Relaxed structures: ZrFe6P4

One point defect at a time was put into ZrFe6P4: Fe-on-P antisite (9-fold site); P vacancy (6-fold site); Fe vacancy (4-fold site). The perfect cell has 33 atoms. Its lattice was held, and the atoms relaxed.

ZrFe6P4 (P-6m2), relaxed in PBEsol (our DFT code):
{"group": "P-6m2", "cell": {"a": 6.383, "c": 3.464}, "sites": [["Fe", "3j", 0.5353, 0.0707, 0], ["Fe", "3k", 0.2015, 0.403, 0.5], ["P", "1c", "1/3", "2/3", 0], ["P", "3k", 0.3813, 0.1907, 0.5], ["Zr", "1a", 0, 0, 0]]}

A neutral Fe-on-P antisite (9-fold site) in ZrFe6P4 (P-6m2), 33-atom cell, relaxed in PBEsol (our DFT code):
{"group": "R32", "cell": {"a": 11.056, "c": 10.393}, "sites": [["Fe", "3a", 0, 0, 0], ["Fe", "9d", 0, 0.8022, 0], ["Fe", "9e", 0, 0.1321, 0.5], ["Fe", "18f", 0.0011, 0.1312, 0.1642], ["Fe", "18f", 0.0036, 0.8002, 0.668], ["P", "6c", 0, 0, 0.3334], ["P", "9e", 0, 0.5249, 0.5], ["P", "18f", 0.0022, 0.5264, 0.1647], ["Zr", "9d", 0, 0.3308, 0]]}

A neutral Fe-on-P antisite (9-fold site) in ZrFe6P4 (P-6m2), 33-atom cell, relaxed in r2SCAN (VASP):
{"group": "R32", "cell": {"a": 11.118, "c": 10.402}, "sites": [["Fe", "3a", 0, 0, 0], ["Fe", "9d", 0, 0.8031, 0], ["Fe", "9e", 0, 0.1323, 0.5], ["Fe", "18f", 0.0013, 0.1317, 0.1642], ["Fe", "18f", 0.0043, 0.8005, 0.6682], ["P", "6c", 0, 0, 0.3332], ["P", "9e", 0, 0.5239, 0.5], ["P", "18f", 0.0024, 0.5257, 0.1644], ["Zr", "9d", 0, 0.3299, 0]]}

A neutral P vacancy (6-fold site) in ZrFe6P4 (P-6m2), 33-atom cell, spin-polarized, relaxed in PBEsol (our DFT code):
32
Lattice="3.1916 -5.528 3.4643 3.1916 5.528 3.4643 -6.3832 0 3.4643" pbc="T T T"
Fe -1.265 -2.955 3.464
Fe 1.256 -2.965 3.464
P -3.204 -1.835 3.464
Zr -6.371 -0.007 3.464
Zr -0.01 0.023 3.472
Fe -3.205 0.387 3.453
Fe 3.183 0.381 3.479
Fe 1.942 2.557 3.475
P 0.011 3.687 3.462
P -1.373 -4.473 5.188
P 1.378 -4.476 5.214
Fe -3.193 -3.282 5.19
Fe 3.219 -3.311 5.201
P -0.013 -2.078 5.19
Fe -4.454 -1.116 5.205
Fe 1.937 -1.118 5.196
Fe 4.476 -1.132 5.192
Fe -1.94 -1.019 5.196
P 4.565 1.044 5.178
P -4.478 1.055 5.2
P 1.793 1.05 5.203
Fe -0.088 2.19 5.197
P -3.152 3.351 5.193
P 3.187 3.426 5.205
Fe -1.26 4.415 5.188
Fe 1.246 4.406 5.203
Fe -1.243 -2.961 6.918
Fe 1.262 -2.947 6.914
P -3.188 -1.853 6.931
Zr -0.025 -0.003 6.92
Fe 3.196 0.394 6.929
Fe -1.938 2.582 6.939

A neutral P vacancy (6-fold site) in ZrFe6P4 (P-6m2), 33-atom cell, spin-polarized, relaxed in r2SCAN (VASP) (doubtful):
32
Lattice="3.2093 -5.5588 3.4673 3.2093 5.5588 3.4673 -6.4187 0 3.4673" pbc="T T T"
Zr 3.181 -5.542 3.467
Fe -1.271 -2.972 3.467
Fe 1.237 -2.973 3.466
P -3.211 -1.852 3.467
P 3.19 -1.913 3.456
Zr 0.024 -0.001 3.473
Fe -3.129 0.417 3.509
Fe -1.904 2.546 3.499
Fe 1.976 2.565 3.499
P -1.433 -4.492 5.196
P 1.428 -4.51 5.202
Fe -3.243 -3.301 5.17
Fe 3.236 -3.322 5.231
P 0.006 -2.063 5.201
Fe -4.505 -1.124 5.169
Fe 1.965 -1.135 5.201
Fe 4.495 -1.141 5.171
Fe -1.965 -0.936 5.218
P 1.789 1.027 5.201
P 4.62 1.018 5.2
P -4.562 1.051 5.203
Fe -0.172 2.169 5.184
P -3.191 3.425 5.199
P 3.173 3.487 5.206
Fe -1.279 4.463 5.233
Fe 1.238 4.459 5.232
Fe -1.233 -2.994 6.903
P 3.251 -1.806 6.946
Zr 0.013 -0.02 6.929
Fe -3.157 0.376 6.903
Fe 3.193 0.416 6.936
Fe -1.926 2.501 6.893

A neutral Fe vacancy (4-fold site) in ZrFe6P4 (P-6m2), 33-atom cell, relaxed in PBEsol (our DFT code):
32
Lattice="3.1916 -5.528 3.4643 3.1916 5.528 3.4643 -6.3832 0 3.4643" pbc="T T T"
Zr 3.187 -5.525 3.464
Fe -1.251 -2.963 3.464
Fe 1.242 -2.959 3.452
P -3.194 -1.841 3.464
P 3.156 -1.827 3.501
Zr 0.045 -0.031 3.477
Fe -3.198 0.386 3.461
Fe 3.172 0.399 3.458
Fe 1.932 2.578 3.467
P -1.366 -4.47 5.203
P 1.389 -4.458 5.21
Fe -3.202 -3.299 5.203
Fe 3.198 -3.277 5.205
P 0.043 -2.107 5.198
Fe -4.454 -1.108 5.217
Fe -1.917 -1.115 5.209
Fe 4.437 -1.131 5.187
P 1.846 1.016 5.195
P 4.555 1.026 5.183
P -4.563 1.067 5.193
P -1.826 1.054 5.196
Fe 0.008 2.217 5.183
P -3.206 3.418 5.2
P 3.188 3.418 5.19
Fe -1.268 4.411 5.176
Fe 1.256 4.422 5.19
Fe -1.267 -2.962 6.926
Fe 1.241 -2.947 6.935
P 3.161 -1.82 6.892
Zr 0.049 -0.024 6.916
Fe 3.184 0.404 6.941
Fe -1.933 2.576 6.932

A neutral Fe vacancy (4-fold site) in ZrFe6P4 (P-6m2), 33-atom cell, relaxed in r2SCAN (VASP):
32
Lattice="3.2093 -5.5588 3.4673 3.2093 5.5588 3.4673 -6.4187 0 3.4673" pbc="T T T"
Zr 3.205 -5.556 3.467
Fe -1.258 -2.979 3.467
Fe 1.247 -2.975 3.455
P -3.217 -1.849 3.467
P 3.176 -1.84 3.505
Zr 0.054 -0.033 3.48
Fe -3.215 0.389 3.463
Fe 3.188 0.401 3.461
Fe 1.945 2.591 3.469
P -1.384 -4.499 5.209
P 1.408 -4.485 5.216
Fe -3.221 -3.318 5.205
Fe 3.221 -3.299 5.211
P 0.029 -2.116 5.202
Fe -4.479 -1.114 5.226
Fe -1.93 -1.119 5.212
Fe 4.467 -1.14 5.191
P 1.847 1.033 5.2
P 4.588 1.023 5.186
P -4.594 1.068 5.195
P -1.829 1.056 5.201
Fe 0.004 2.231 5.19
P -3.222 3.445 5.207
P 3.204 3.448 5.193
Fe -1.275 4.436 5.176
Fe 1.263 4.449 5.197
Fe -1.271 -2.979 6.933
Fe 1.247 -2.962 6.941
P 3.182 -1.83 6.897
Zr 0.056 -0.03 6.922
Fe 3.199 0.408 6.947
Fe -1.944 2.589 6.939
